Relaxed crystal structures

Tm12Fe3In2 (I4/mmm), relaxed in r2SCAN:
{"group": "I4/mmm", "cell": {"a": 9.521, "c": 9.563}, "sites": [["Tm", "8h", 0.3071, 0.3071, 0], ["Tm", "16n", 0, 0.2418, 0.1952], ["Fe", "2a", 0, 0, 0], ["Fe", "4e", 0, 0, 0.381], ["In", "4c", 0, 0.5, 0]]}
